Relaxed crystal structures

NaZn4Bi3 (R-3m), relaxed in PBE:
{"group": "R-3m", "cell": {"a": 4.585, "c": 36.373}, "sites": [["Na", "3a", 0, 0, 0], ["Zn", "6c", 0, 0, 0.2005], ["Zn", "6c", 0, 0, 0.4145], ["Bi", "3b", 0, 0, 0.5], ["Bi", "6c", 0, 0, 0.2762]]}

NaZn4Sb3 (P4/mmm), relaxed in PBE:
{"group": "P4/mmm", "cell": {"a": 4.363, "c": 10.827}, "sites": [["Na", "1a", 0, 0, 0], ["Zn", "4i", 0, 0.5, 0.3334], ["Sb", "1b", 0, 0, 0.5], ["Sb", "2h", 0.5, 0.5, 0.1842]]}

NaHg4Sb3 (R-3m), relaxed in PBE:
{"group": "R-3m", "cell": {"a": 4.798, "c": 38.504}, "sites": [["Na", "3a", 0, 0, 0], ["Hg", "6c", 0, 0, 0.2003], ["Hg", "6c", 0, 0, 0.3797], ["Sb", "3b", 0, 0, 0.5], ["Sb", "6c", 0, 0, 0.2761]]}

NaCd4Bi3 (R-3m), relaxed in PBE:
{"group": "R-3m", "cell": {"a": 4.9, "c": 36.706}, "sites": [["Na", "3a", 0, 0, 0], ["Cd", "6c", 0, 0, 0.2021], ["Cd", "6c", 0, 0, 0.4093], ["Bi", "3b", 0, 0, 0.5], ["Bi", "6c", 0, 0, 0.2828]]}

LiCd4Bi3 (R-3m), relaxed in r2SCAN:
{"group": "R-3m", "cell": {"a": 4.792, "c": 35.203}, "sites": [["Li", "3a", 0, 0, 0], ["Cd", "6c", 0, 0, 0.2044], ["Cd", "6c", 0, 0, 0.4073], ["Bi", "3b", 0, 0, 0.5], ["Bi", "6c", 0, 0, 0.2879]]}

KCd4Bi3 (R-3m), relaxed in r2SCAN:
{"group": "R-3m", "cell": {"a": 4.876, "c": 38.655}, "sites": [["K", "3a", 0, 0, 0], ["Cd", "6c", 0, 0, 0.1992], ["Cd", "6c", 0, 0, 0.4139], ["Bi", "3b", 0, 0, 0.5], ["Bi", "6c", 0, 0, 0.2741]]}
